Relaxed structures from a DFT study of Ir on Mo's site in free-standing monolayer 2H-MoTe2

They can include metastable forms and reference structures, such as a clean host or a free molecule. Learned potentials proposed many of the starting structures, and made any amorphous part.

A slab (IrMo35Te72, charge +1), relaxed in HSE06:
108
Lattice="21.0747 0 0 -10.5374 18.2512 0 0 0 20" pbc="T T F"
Te 8.654 17.164 8.148
Te 7.066 2.03 8.229
Te 10.552 2.031 8.216
Te 14.044 2.025 8.201
Te 17.558 2.011 8.208
Te 3.607 2.082 8.166
Te -1.737 5.037 8.188
Te 1.779 5.079 8.181
Te 5.291 5.104 8.23
Te 8.798 5.079 8.209
Te 12.302 5.073 8.219
Te 15.815 5.058 8.228
Te -3.514 8.097 8.22
Te 0 8.086 8.239
Te 3.516 8.12 8.204
Te 7.035 8.123 8.216
Te 10.544 8.117 8.219
Te 14.05 8.111 8.204
Te -1.767 11.146 8.207
Te 1.742 11.145 8.217
Te 5.254 11.143 8.218
Te 8.776 11.149 8.201
Te -5.282 11.158 8.22
Te 12.288 11.167 8.228
Te -7.043 14.227 8.187
Te -3.534 14.208 8.238
Te -0.014 14.187 8.217
Te 3.484 14.179 8.205
Te 6.984 14.16 8.219
Te 10.521 14.199 8.206
Te -1.746 17.236 8.203
Te 1.74 17.23 8.218
Te 5.218 17.22 8.219
Te -5.248 17.252 8.18
Te 0.081 1.928 8.365
Te -8.826 17.357 8.365
Mo 10.532 -0.002 10.005
Mo 14.029 0.011 10.004
Mo 3.657 0.131 10
Mo 12.313 3.038 10.005
Mo 15.799 3.007 10.002
Mo 19.291 3.042 10
Mo 1.942 3.1 10
Mo 5.305 3.062 10.003
Mo 8.816 3.06 10.005
Mo 0.005 6.017 10.002
Mo -3.474 6.054 10.002
Mo 3.499 6.114 10.004
Mo 7.058 6.104 10.006
Mo 10.544 6.088 10.005
Mo 14.057 6.093 10.003
Mo -1.768 9.125 10.003
Mo 1.772 9.12 10.004
Mo 5.265 9.121 10.006
Mo 8.788 9.144 10.005
Mo 12.306 9.126 10.003
Mo 15.792 9.117 10.002
Mo 7.024 12.143 10.004
Mo -7.031 12.214 10.001
Mo -3.518 12.157 10.002
Mo -0.019 12.156 10.004
Mo 3.498 12.167 10.005
Mo 10.504 12.179 10.002
Mo -5.324 15.246 10
Mo -1.753 15.225 10.004
Mo 1.749 15.196 10.005
Mo 5.23 15.187 10.004
Mo 8.738 15.223 10.001
Mo 12.28 15.184 9.998
Ir 10.217 18.065 9.999
Mo -3.492 18.224 10.003
Mo 7.015 18.206 10.001
Te 0.081 1.927 11.634
Te -8.827 17.356 11.633
Te 7.064 2.029 11.778
Te 10.553 2.031 11.794
Te 14.046 2.026 11.806
Te 17.56 2.011 11.794
Te 3.604 2.08 11.836
Te -1.737 5.036 11.814
Te 1.778 5.077 11.823
Te 5.289 5.102 11.778
Te 8.798 5.079 11.802
Te 12.304 5.073 11.79
Te 15.816 5.057 11.777
Te -3.515 8.096 11.784
Te -0.001 8.084 11.767
Te 3.515 8.119 11.805
Te 7.035 8.123 11.794
Te 10.546 8.118 11.79
Te 14.051 8.112 11.802
Te -1.769 11.146 11.8
Te 1.741 11.145 11.792
Te 5.255 11.143 11.792
Te -5.283 11.159 11.784
Te 8.778 11.151 11.806
Te 12.288 11.168 11.776
Te -7.044 14.228 11.813
Te -3.536 14.208 11.766
Te -0.015 14.187 11.792
Te 3.486 14.18 11.804
Te 6.987 14.161 11.786
Te 10.522 14.201 11.794
Te -1.748 17.236 11.805
Te 1.741 17.23 11.792
Te 5.22 17.221 11.787
Te -5.251 17.252 11.822
Te 8.656 17.165 11.852

A slab (IrMo35Te72, charge +1, net moment 2 μB), relaxed in HSE06:
108
Lattice="21.0747 0 0 -10.5374 18.2512 0 0 0 20" pbc="T T F"
Te 3.552 2.033 8.194
Te 7.041 2.032 8.216
Te 10.537 2.036 8.206
Te 14.034 2.033 8.216
Te 17.523 2.033 8.195
Te -1.756 5.075 8.17
Te 1.755 5.074 8.17
Te 5.271 5.085 8.218
Te 8.784 5.079 8.211
Te 12.291 5.079 8.211
Te 15.804 5.085 8.218
Te -3.516 8.112 8.21
Te 0 8.091 8.233
Te 3.516 8.111 8.21
Te 7.03 8.119 8.207
Te 10.537 8.12 8.212
Te 14.045 8.119 8.207
Te -5.266 11.149 8.211
Te -1.753 11.146 8.207
Te 1.753 11.146 8.208
Te 5.265 11.149 8.211
Te 8.78 11.16 8.214
Te 12.294 11.16 8.214
Te -7.006 14.189 8.202
Te -3.503 14.188 8.219
Te 0 14.187 8.208
Te 3.502 14.188 8.218
Te 7.006 14.189 8.203
Te 10.537 14.202 8.209
Te -5.211 17.221 8.179
Te -1.741 17.236 8.209
Te 1.741 17.236 8.209
Te 5.211 17.221 8.179
Te -8.708 17.244 8.257
Te 8.707 17.242 8.254
Te 0 1.905 8.382
Mo 3.648 0.024 10
Mo 10.537 0.009 10
Mo 17.428 0.021 10
Mo 8.791 3.049 10
Mo 12.284 3.049 10
Mo 1.85 3.112 10
Mo 5.282 3.051 10
Mo 15.792 3.051 10
Mo 19.225 3.113 10
Mo 0 6.025 10
Mo -3.49 6.085 10
Mo 3.49 6.085 10
Mo 7.03 6.098 10
Mo 10.537 6.093 10
Mo 14.045 6.098 10
Mo -1.768 9.124 10
Mo 1.768 9.124 10
Mo 5.274 9.123 10
Mo 8.78 9.133 10
Mo 12.294 9.133 10
Mo 15.8 9.123 10
Mo -7.017 12.174 10
Mo -3.508 12.157 10
Mo 0 12.159 10
Mo 3.508 12.157 10
Mo 7.018 12.173 10
Mo 10.537 12.181 10
Mo -8.754 15.19 10
Mo -5.264 15.22 10
Mo -1.745 15.209 10
Mo 1.745 15.209 10
Mo 5.262 15.22 10
Mo 8.755 15.191 10
Ir 10.535 17.995 10
Mo -3.497 18.24 10
Mo 3.497 18.241 10
Te 0 1.905 11.618
Te -8.708 17.244 11.743
Te 8.707 17.242 11.746
Te 3.552 2.033 11.806
Te 7.041 2.032 11.784
Te 10.537 2.036 11.794
Te 14.034 2.033 11.784
Te 17.523 2.033 11.806
Te -1.756 5.075 11.83
Te 1.755 5.074 11.83
Te 5.271 5.085 11.782
Te 8.784 5.079 11.789
Te 12.291 5.079 11.789
Te 15.804 5.085 11.782
Te -3.516 8.112 11.79
Te 0 8.091 11.767
Te 3.516 8.111 11.79
Te 7.03 8.119 11.793
Te 10.537 8.12 11.788
Te 14.045 8.119 11.793
Te -5.266 11.149 11.789
Te -1.754 11.146 11.792
Te 1.753 11.146 11.792
Te 5.265 11.149 11.789
Te 8.78 11.16 11.786
Te 12.294 11.16 11.786
Te -7.006 14.189 11.797
Te -3.503 14.188 11.781
Te 0 14.187 11.791
Te 3.502 14.188 11.782
Te 7.006 14.189 11.797
Te 10.537 14.202 11.791
Te -5.211 17.221 11.821
Te -1.741 17.236 11.791
Te 1.741 17.236 11.791
Te 5.211 17.221 11.821

A slab (IrMo35Te72, charge +1), relaxed in HSE06:
108
Lattice="21.0747 0 0 -10.5374 18.2512 0 0 0 20" pbc="T T F"
Te 3.553 2.032 8.193
Te 7.041 2.032 8.216
Te 10.537 2.035 8.205
Te 14.033 2.031 8.216
Te 17.521 2.032 8.193
Te -1.755 5.075 8.17
Te 1.754 5.075 8.169
Te 5.271 5.084 8.218
Te 8.784 5.079 8.21
Te 12.291 5.079 8.21
Te 15.804 5.084 8.218
Te -3.516 8.111 8.21
Te 0 8.091 8.233
Te 3.516 8.111 8.21
Te 7.03 8.118 8.206
Te 10.537 8.12 8.211
Te 14.045 8.118 8.206
Te -5.266 11.149 8.211
Te -1.754 11.146 8.207
Te 1.753 11.146 8.207
Te 5.266 11.149 8.211
Te 8.78 11.16 8.213
Te 12.295 11.16 8.214
Te -7.007 14.189 8.203
Te -3.503 14.188 8.219
Te 0 14.185 8.208
Te 3.503 14.187 8.218
Te 7.007 14.189 8.202
Te 10.538 14.202 8.208
Te -5.21 17.22 8.179
Te -1.741 17.235 8.208
Te 1.74 17.234 8.208
Te 5.209 17.22 8.178
Te -8.708 17.244 8.257
Te 8.71 17.245 8.257
Te 0.001 1.904 8.383
Mo 3.648 0.021 10.001
Mo 10.537 0.008 9.999
Mo 17.426 0.021 9.999
Mo 8.792 3.049 9.999
Mo 12.283 3.049 9.999
Mo 15.792 3.05 9.999
Mo 1.853 3.114 10
Mo 5.282 3.051 10
Mo 19.222 3.113 10
Mo 0 6.025 10
Mo -3.49 6.084 10
Mo 3.489 6.084 10
Mo 7.03 6.098 9.999
Mo 10.537 6.092 9.999
Mo 14.045 6.098 9.999
Mo -1.768 9.124 10
Mo 1.768 9.124 10
Mo 5.275 9.122 9.999
Mo 8.78 9.133 9.999
Mo 12.295 9.133 10
Mo 15.8 9.122 10
Mo -7.018 12.174 10
Mo -3.508 12.156 10
Mo 0 12.158 10
Mo 3.507 12.156 10
Mo 7.018 12.174 9.999
Mo 10.537 12.18 10
Mo -8.755 15.19 10.001
Mo -5.264 15.22 10
Mo -1.745 15.209 10
Mo 1.745 15.208 10
Mo 5.263 15.22 9.999
Mo 8.756 15.19 10
Ir 10.539 17.996 10.002
Mo -3.496 18.239 10
Mo 3.495 18.239 9.999
Te 0 1.905 11.619
Te -8.707 17.243 11.745
Te 8.707 17.245 11.744
Te 3.554 2.032 11.807
Te 7.042 2.032 11.783
Te 10.537 2.035 11.793
Te 14.032 2.031 11.783
Te 17.52 2.032 11.806
Te -1.755 5.075 11.831
Te 1.755 5.076 11.831
Te 5.271 5.084 11.781
Te 8.784 5.079 11.788
Te 12.291 5.078 11.788
Te 15.803 5.084 11.781
Te -3.516 8.111 11.79
Te 0 8.092 11.766
Te 3.516 8.111 11.79
Te 7.03 8.118 11.793
Te 10.537 8.119 11.787
Te 14.045 8.118 11.793
Te -5.266 11.149 11.789
Te -1.754 11.146 11.793
Te 1.754 11.146 11.792
Te 5.266 11.149 11.788
Te 8.78 11.16 11.786
Te 12.294 11.16 11.786
Te -7.007 14.189 11.798
Te -3.503 14.188 11.781
Te 0 14.185 11.791
Te 3.503 14.188 11.781
Te 7.006 14.189 11.797
Te 10.537 14.202 11.792
Te -5.209 17.22 11.821
Te -1.74 17.235 11.791
Te 1.74 17.234 11.791
Te 5.209 17.22 11.82

A slab (IrMo35Te72, net moment 1 μB), relaxed in HSE06:
108
Lattice="21.0747 0 0 -10.5374 18.2512 0 0 0 20" pbc="T T F"
Te 0.013 2.173 8.148
Te 5.225 17.199 8.137
Te 3.526 2.034 8.202
Te 7.024 2.025 8.232
Te 10.539 2.029 8.203
Te 14.062 2.011 8.224
Te -1.755 5.133 8.193
Te 1.77 5.111 8.232
Te 5.279 5.079 8.201
Te 8.788 5.07 8.213
Te 12.301 5.063 8.222
Te 15.81 5.066 8.202
Te -3.512 8.12 8.221
Te 0.003 8.141 8.201
Te 3.518 8.127 8.21
Te 7.027 8.109 8.214
Te 10.541 8.112 8.212
Te 14.054 8.103 8.207
Te -5.259 11.141 8.204
Te 5.26 11.147 8.204
Te 12.311 11.145 8.227
Te -1.755 11.16 8.208
Te 1.749 11.158 8.212
Te 8.764 11.151 8.225
Te -6.985 14.164 8.152
Te -3.517 14.197 8.235
Te -0.007 14.194 8.201
Te 3.505 14.19 8.234
Te 6.984 14.18 8.161
Te 10.536 14.156 8.209
Te -5.27 17.227 8.187
Te -1.76 17.237 8.21
Te 1.741 17.236 8.22
Te 17.598 2.027 8.254
Te -8.849 17.229 8.355
Te 8.879 17.286 8.402
Mo 3.58 0.02 10
Mo 10.521 0.014 10
Ir 0.09 0.357 9.999
Mo 8.797 3.043 10
Mo 12.292 3.023 10
Mo -1.674 3.135 10
Mo 1.764 3.051 10
Mo 5.255 3.066 10
Mo 15.808 3.061 10
Mo -0.015 6.132 10
Mo 3.544 6.105 10
Mo 7.025 6.077 10
Mo 10.539 6.086 10
Mo 14.069 6.081 10
Mo 17.561 6.081 10
Mo -1.743 9.139 10
Mo 1.752 9.131 10
Mo 5.27 9.13 10
Mo 8.779 9.115 10
Mo 12.306 9.107 10
Mo 15.8 9.124 10
Mo -3.513 12.148 10
Mo 3.51 12.145 10
Mo 10.538 12.143 10
Mo -6.982 12.176 10
Mo -0.007 12.177 10
Mo 6.983 12.182 10
Mo 12.373 15.046 10
Mo 8.711 15.06 10
Mo -5.302 15.222 10
Mo -1.741 15.215 10
Mo 1.729 15.205 10
Mo 5.281 15.228 10
Mo -3.528 18.222 10
Mo 3.527 18.214 10
Mo 6.849 18.19 10
Te -8.849 17.229 11.644
Te 8.879 17.286 11.597
Te 17.599 2.027 11.746
Te 3.526 2.034 11.797
Te 7.024 2.025 11.768
Te 10.539 2.029 11.798
Te 14.062 2.011 11.776
Te -1.755 5.133 11.807
Te 1.77 5.11 11.767
Te 5.279 5.079 11.799
Te 8.788 5.07 11.788
Te 12.301 5.063 11.778
Te 15.81 5.066 11.798
Te -3.512 8.12 11.779
Te 0.004 8.141 11.8
Te 3.518 8.127 11.79
Te 7.027 8.109 11.786
Te 10.541 8.112 11.789
Te 14.054 8.103 11.793
Te -5.259 11.141 11.796
Te 5.26 11.147 11.797
Te 12.311 11.145 11.774
Te -1.755 11.16 11.793
Te 1.749 11.158 11.789
Te 8.764 11.151 11.776
Te -6.985 14.164 11.848
Te -3.517 14.197 11.766
Te -0.007 14.194 11.8
Te 3.505 14.19 11.767
Te 6.984 14.181 11.839
Te 10.536 14.157 11.791
Te -5.271 17.228 11.813
Te -1.761 17.237 11.79
Te 1.742 17.236 11.78
Te 0.013 2.173 11.851
Te 5.225 17.199 11.863

A slab (IrMo35Te72, net moment 3 μB), relaxed in HSE06:
108
Lattice="21.0747 0 0 -10.5374 18.2512 0 0 0 20" pbc="T T F"
Te -1.752 5.161 8.115
Te 5.205 17.18 8.118
Te 3.523 2.037 8.205
Te 7.037 2.033 8.207
Te 10.541 2.029 8.208
Te 14.058 2.009 8.218
Te 1.747 5.095 8.193
Te 5.267 5.073 8.227
Te 8.788 5.072 8.212
Te 12.307 5.064 8.221
Te 15.822 5.075 8.217
Te -3.521 8.127 8.217
Te 0.003 8.129 8.226
Te 3.512 8.115 8.209
Te 7.028 8.109 8.206
Te 10.539 8.113 8.217
Te 14.048 8.113 8.205
Te 5.257 11.138 8.214
Te -5.268 11.153 8.215
Te -1.758 11.159 8.206
Te 1.745 11.154 8.202
Te 8.771 11.161 8.223
Te 12.291 11.151 8.208
Te -6.986 14.171 8.198
Te -3.497 14.19 8.206
Te -0.007 14.191 8.208
Te 3.493 14.179 8.227
Te 6.967 14.17 8.156
Te 10.546 14.208 8.238
Te -8.679 17.184 8.165
Te -5.238 17.233 8.224
Te -1.749 17.236 8.209
Te 1.744 17.235 8.216
Te -0.032 1.998 8.349
Te 17.59 2.01 8.277
Te 8.843 17.279 8.392
Mo 3.524 0 10
Mo 7.047 0.01 10
Mo 10.53 0.006 10
Mo 5.28 3.028 10
Mo 8.787 3.044 10
Mo 12.295 3.023 10
Mo 1.811 3.107 10
Mo 15.784 3.057 10
Mo -1.78 3.295 10
Mo -3.476 6.096 10
Mo -0.017 6.085 10
Mo 3.491 6.096 10
Mo 7.035 6.09 10
Mo 10.543 6.081 10
Mo 14.065 6.098 10
Mo -1.765 9.146 10
Mo 1.767 9.142 10
Mo 5.272 9.11 10
Mo 8.773 9.125 10
Mo 12.302 9.128 10
Mo 15.791 9.13 10
Mo 3.494 12.143 10
Mo -3.506 12.171 10
Mo -0.005 12.165 10
Mo 6.996 12.18 10
Mo 10.547 12.157 10
Mo 14.047 12.168 10
Mo 8.665 15.085 10
Mo -8.697 15.215 10
Mo -5.249 15.187 10
Mo -1.756 15.208 10
Mo 1.732 15.206 10
Mo 5.262 15.209 10
Mo 6.802 18.145 10
Ir -10.241 18.167 10.001
Mo 3.526 18.209 10
Te 8.843 17.279 11.609
Te -0.032 1.999 11.652
Te 17.59 2.01 11.724
Te 3.523 2.037 11.795
Te 7.038 2.033 11.792
Te 10.541 2.029 11.791
Te 14.058 2.009 11.782
Te 1.748 5.095 11.807
Te 5.267 5.073 11.773
Te 8.789 5.072 11.788
Te 12.307 5.064 11.779
Te 15.822 5.075 11.783
Te -3.521 8.127 11.783
Te 0.003 8.129 11.774
Te 3.512 8.115 11.791
Te 7.028 8.109 11.793
Te 10.539 8.113 11.782
Te 14.048 8.113 11.795
Te 5.257 11.138 11.785
Te -5.267 11.153 11.784
Te -1.758 11.159 11.794
Te 1.745 11.154 11.798
Te 8.771 11.161 11.777
Te 12.291 11.151 11.792
Te -6.986 14.171 11.802
Te -3.497 14.19 11.794
Te -0.007 14.191 11.792
Te 3.493 14.179 11.772
Te 6.967 14.17 11.844
Te 10.546 14.208 11.762
Te -8.678 17.183 11.835
Te -5.238 17.233 11.776
Te -1.748 17.236 11.791
Te 1.744 17.235 11.784
Te -1.752 5.162 11.885
Te 5.204 17.18 11.882

A slab (IrMo35Te72, net moment 1 μB), relaxed in HSE06:
108
Lattice="21.0747 0 0 -10.5374 18.2512 0 0 0 20" pbc="T T F"
Te -1.753 5.167 8.115
Te 6.96 14.165 8.145
Te 5.207 17.177 8.116
Te 3.525 2.042 8.201
Te 7.039 2.034 8.207
Te 10.542 2.03 8.209
Te 14.06 2.008 8.218
Te 1.747 5.089 8.201
Te 5.269 5.072 8.228
Te 8.791 5.073 8.211
Te 12.308 5.064 8.221
Te 15.822 5.076 8.218
Te -3.521 8.13 8.216
Te 0.004 8.13 8.225
Te 3.512 8.112 8.208
Te 7.029 8.109 8.206
Te 10.539 8.115 8.219
Te 14.048 8.114 8.204
Te 5.256 11.135 8.215
Te -5.267 11.155 8.217
Te -1.757 11.159 8.205
Te 1.745 11.153 8.201
Te 8.771 11.163 8.222
Te 12.292 11.153 8.207
Te -6.98 14.17 8.191
Te -3.496 14.191 8.206
Te -0.007 14.191 8.208
Te 3.493 14.179 8.229
Te 10.549 14.214 8.246
Te -8.683 17.188 8.172
Te -5.24 17.235 8.228
Te -1.748 17.237 8.208
Te 1.745 17.235 8.215
Te -0.035 2.013 8.337
Te 17.592 2.01 8.276
Te 8.857 17.279 8.403
Mo 3.522 0.012 10
Mo 7.05 0.011 10
Mo 10.531 0.006 10
Mo 5.28 3.026 10
Mo 8.788 3.046 10
Mo 12.297 3.023 10
Mo 1.809 3.089 10.001
Mo 15.785 3.057 10
Mo -1.78 3.301 10
Mo -3.477 6.099 10
Mo -0.019 6.087 10
Mo 3.493 6.094 10
Mo 7.038 6.089 10
Mo 10.544 6.081 10
Mo 14.065 6.099 10
Mo -1.764 9.147 10
Mo 1.768 9.141 10
Mo 5.271 9.106 10
Mo 8.772 9.127 10
Mo 12.304 9.13 10
Mo 15.79 9.131 10
Mo 3.493 12.141 10
Mo -7.028 12.173 10
Mo -3.503 12.173 10
Mo -0.005 12.165 10
Mo 6.995 12.182 10
Mo 10.547 12.154 10
Mo 8.645 15.071 10
Mo -8.678 15.217 10
Mo -5.25 15.184 10
Mo -1.756 15.21 10
Mo 1.732 15.208 10
Mo 5.267 15.206 9.999
Mo 6.799 18.144 10
Ir -10.229 18.205 10.001
Mo 3.528 18.207 10
Te 8.856 17.279 11.598
Te -0.035 2.014 11.664
Te 17.592 2.01 11.724
Te 3.525 2.042 11.8
Te 7.039 2.034 11.793
Te 10.542 2.03 11.791
Te 14.06 2.007 11.781
Te 1.747 5.089 11.8
Te 5.269 5.073 11.773
Te 8.791 5.073 11.789
Te 12.308 5.064 11.779
Te 15.822 5.076 11.782
Te -3.521 8.13 11.783
Te 0.003 8.13 11.774
Te 3.512 8.113 11.792
Te 7.029 8.109 11.794
Te 10.539 8.115 11.781
Te 14.048 8.114 11.796
Te 5.256 11.135 11.784
Te -5.267 11.155 11.783
Te -1.757 11.16 11.795
Te 1.746 11.153 11.798
Te 8.771 11.163 11.777
Te 12.292 11.153 11.792
Te -6.98 14.17 11.809
Te -3.496 14.191 11.794
Te -0.007 14.191 11.791
Te 3.493 14.179 11.771
Te 10.549 14.214 11.754
Te -8.682 17.187 11.829
Te -5.239 17.235 11.772
Te -1.747 17.237 11.792
Te 1.745 17.235 11.784
Te -1.753 5.167 11.885
Te 6.96 14.165 11.854
Te 5.207 17.177 11.883

A slab (IrMo35Te72, charge -1), relaxed in r2SCAN+rVV10:
108
Lattice="21.2375 0 0 -10.6187 18.3922 0 0 0 20" pbc="T T F"
Te -1.759 5.17 8.136
Te -7.021 14.284 8.136
Te 8.719 17.295 8.145
Te 3.549 2.049 8.197
Te 7.079 2.028 8.221
Te 10.621 2.046 8.204
Te 14.161 2.047 8.196
Te 17.717 2.035 8.232
Te 1.761 5.144 8.159
Te 5.295 5.117 8.221
Te 8.846 5.107 8.201
Te 12.395 5.111 8.21
Te 15.951 5.114 8.225
Te -3.535 8.192 8.203
Te 0.005 8.183 8.226
Te 3.541 8.184 8.194
Te 7.082 8.175 8.203
Te 10.623 8.179 8.209
Te 14.164 8.177 8.196
Te -5.292 11.235 8.203
Te -1.76 11.245 8.191
Te 1.766 11.243 8.198
Te 5.301 11.231 8.207
Te 8.852 11.241 8.195
Te 12.404 11.257 8.224
Te -3.529 14.306 8.225
Te 0.001 14.301 8.198
Te 3.516 14.292 8.193
Te 7.036 14.274 8.2
Te 10.62 14.325 8.231
Te -5.282 17.346 8.158
Te 5.261 17.349 8.2
Te -1.76 17.368 8.194
Te 1.759 17.369 8.207
Te -0.008 1.964 8.393
Te -8.92 17.403 8.392
Mo 3.696 0.019 10.001
Mo 10.612 0.001 9.997
Mo 14.143 0.007 9.998
Mo 5.306 3.064 9.999
Mo 8.857 3.067 9.997
Mo 12.397 3.06 9.997
Mo 15.919 3.052 9.999
Mo 1.864 3.191 10.001
Mo -1.824 3.252 10.001
Mo -0.006 6.114 10
Mo 7.084 6.137 9.997
Mo 10.615 6.129 9.996
Mo 14.165 6.146 9.997
Mo -3.49 6.158 9.999
Mo 3.5 6.161 9.999
Mo -5.311 9.195 9.998
Mo -1.775 9.223 9.998
Mo 1.791 9.213 9.998
Mo 5.306 9.19 9.997
Mo 8.848 9.206 9.996
Mo 12.405 9.194 9.997
Mo -3.519 12.244 9.998
Mo 7.077 12.244 9.997
Mo -7.031 12.291 9.998
Mo -0.002 12.261 9.997
Mo 3.527 12.262 9.997
Mo 10.602 12.26 9.998
Mo -8.715 15.186 10
Mo -5.327 15.331 9.999
Mo -1.744 15.338 9.998
Mo 1.764 15.316 9.997
Mo 5.268 15.303 9.998
Mo 8.772 15.319 9.999
Ir 10.305 18.209 10.003
Mo -3.532 18.344 9.999
Mo 7.035 18.329 10
Te -0.008 1.966 11.611
Te -8.918 17.401 11.612
Te 7.081 2.029 11.775
Te 10.621 2.046 11.79
Te 14.16 2.046 11.8
Te 17.715 2.035 11.768
Te 3.551 2.05 11.804
Te 1.762 5.146 11.841
Te 5.297 5.118 11.775
Te 8.846 5.108 11.792
Te 12.394 5.111 11.784
Te 15.949 5.114 11.772
Te -3.536 8.193 11.794
Te 0.006 8.185 11.772
Te 3.542 8.185 11.801
Te 7.082 8.175 11.79
Te 10.623 8.179 11.784
Te 14.163 8.177 11.799
Te -5.292 11.234 11.793
Te -1.76 11.246 11.805
Te 1.766 11.243 11.796
Te 5.301 11.231 11.787
Te 8.852 11.24 11.799
Te 12.403 11.256 11.771
Te -3.528 14.305 11.771
Te 0.001 14.301 11.796
Te 3.515 14.291 11.801
Te 7.035 14.273 11.796
Te 10.62 14.323 11.767
Te -5.28 17.345 11.841
Te 5.26 17.348 11.796
Te -1.759 17.367 11.801
Te 1.758 17.368 11.787
Te -1.759 5.172 11.864
Te -7.02 14.283 11.863
Te 8.716 17.293 11.857

A slab (IrMo35Te72, charge -1, net moment 2 μB), relaxed in r2SCAN+rVV10:
108
Lattice="21.2375 0 0 -10.6187 18.3922 0 0 0 20" pbc="T T F"
Te -1.753 5.177 8.123
Te -7.012 14.286 8.123
Te 8.704 17.289 8.129
Te 7.09 2.034 8.225
Te 10.626 2.048 8.207
Te 14.167 2.045 8.195
Te 3.573 2.063 8.174
Te 1.768 5.126 8.178
Te 5.307 5.123 8.225
Te 8.855 5.113 8.201
Te 12.402 5.112 8.215
Te 15.954 5.11 8.223
Te -3.534 8.187 8.208
Te 0.011 8.181 8.226
Te 3.543 8.181 8.193
Te 7.087 8.179 8.207
Te 10.628 8.185 8.215
Te 14.166 8.179 8.196
Te -5.295 11.238 8.208
Te -1.764 11.243 8.192
Te 1.762 11.239 8.201
Te 5.299 11.228 8.214
Te 8.855 11.248 8.195
Te 12.402 11.262 8.223
Te -3.528 14.311 8.226
Te -0.004 14.298 8.201
Te 3.504 14.284 8.191
Te 7.017 14.266 8.197
Te 5.244 17.336 8.197
Te -5.297 17.36 8.178
Te -1.763 17.369 8.193
Te 1.754 17.367 8.214
Te 17.734 2.022 8.254
Te 10.618 14.348 8.255
Te 0.003 1.95 8.396
Te -8.929 17.42 8.396
Mo 10.605 0.001 10
Mo 14.142 0.009 10
Mo 3.671 0.078 10
Mo 1.904 3.141 10
Mo 5.309 3.065 10
Mo 8.867 3.076 10
Mo 12.405 3.057 10
Mo 15.917 3.055 10
Mo -1.793 3.278 10.001
Mo -3.488 6.145 10
Mo -0.007 6.112 10
Mo 7.098 6.141 10
Mo 10.621 6.132 10
Mo 14.174 6.149 10
Mo 3.509 6.164 10
Mo -1.771 9.219 10
Mo 1.796 9.21 10
Mo 5.304 9.184 10
Mo 8.85 9.216 10
Mo 12.412 9.201 10
Mo 15.926 9.195 10
Mo -3.52 12.248 9.999
Mo 7.079 12.243 10
Mo -7.041 12.299 10
Mo -0.007 12.257 10
Mo 3.519 12.261 10
Mo 10.604 12.258 10
Mo -8.675 15.201 10.001
Mo -5.329 15.328 10
Mo -1.745 15.342 10
Mo 1.759 15.309 10
Mo 5.247 15.29 10.001
Mo 8.726 15.342 10.001
Ir 10.26 18.186 10.001
Mo -3.527 18.348 10
Mo 7.029 18.28 10.001
Te 0.003 1.951 11.605
Te -8.929 17.42 11.606
Te 17.733 2.023 11.747
Te 10.619 14.348 11.746
Te 7.09 2.034 11.774
Te 10.626 2.048 11.793
Te 14.167 2.045 11.805
Te 3.573 2.063 11.827
Te 1.768 5.126 11.823
Te 5.307 5.123 11.774
Te 8.855 5.113 11.798
Te 12.401 5.112 11.785
Te 15.954 5.11 11.777
Te -3.534 8.187 11.791
Te 0.011 8.182 11.773
Te 3.543 8.181 11.807
Te 7.087 8.179 11.793
Te 10.628 8.184 11.785
Te 14.166 8.179 11.803
Te -5.295 11.238 11.791
Te -1.764 11.243 11.807
Te 1.761 11.239 11.799
Te 5.298 11.228 11.786
Te 8.855 11.247 11.805
Te 12.402 11.262 11.777
Te -3.528 14.31 11.773
Te -0.005 14.298 11.799
Te 3.503 14.284 11.809
Te 7.017 14.266 11.804
Te 5.243 17.336 11.804
Te -5.297 17.359 11.822
Te -1.763 17.369 11.806
Te 1.753 17.367 11.786
Te -1.753 5.177 11.877
Te -7.011 14.286 11.877
Te 8.704 17.289 11.873
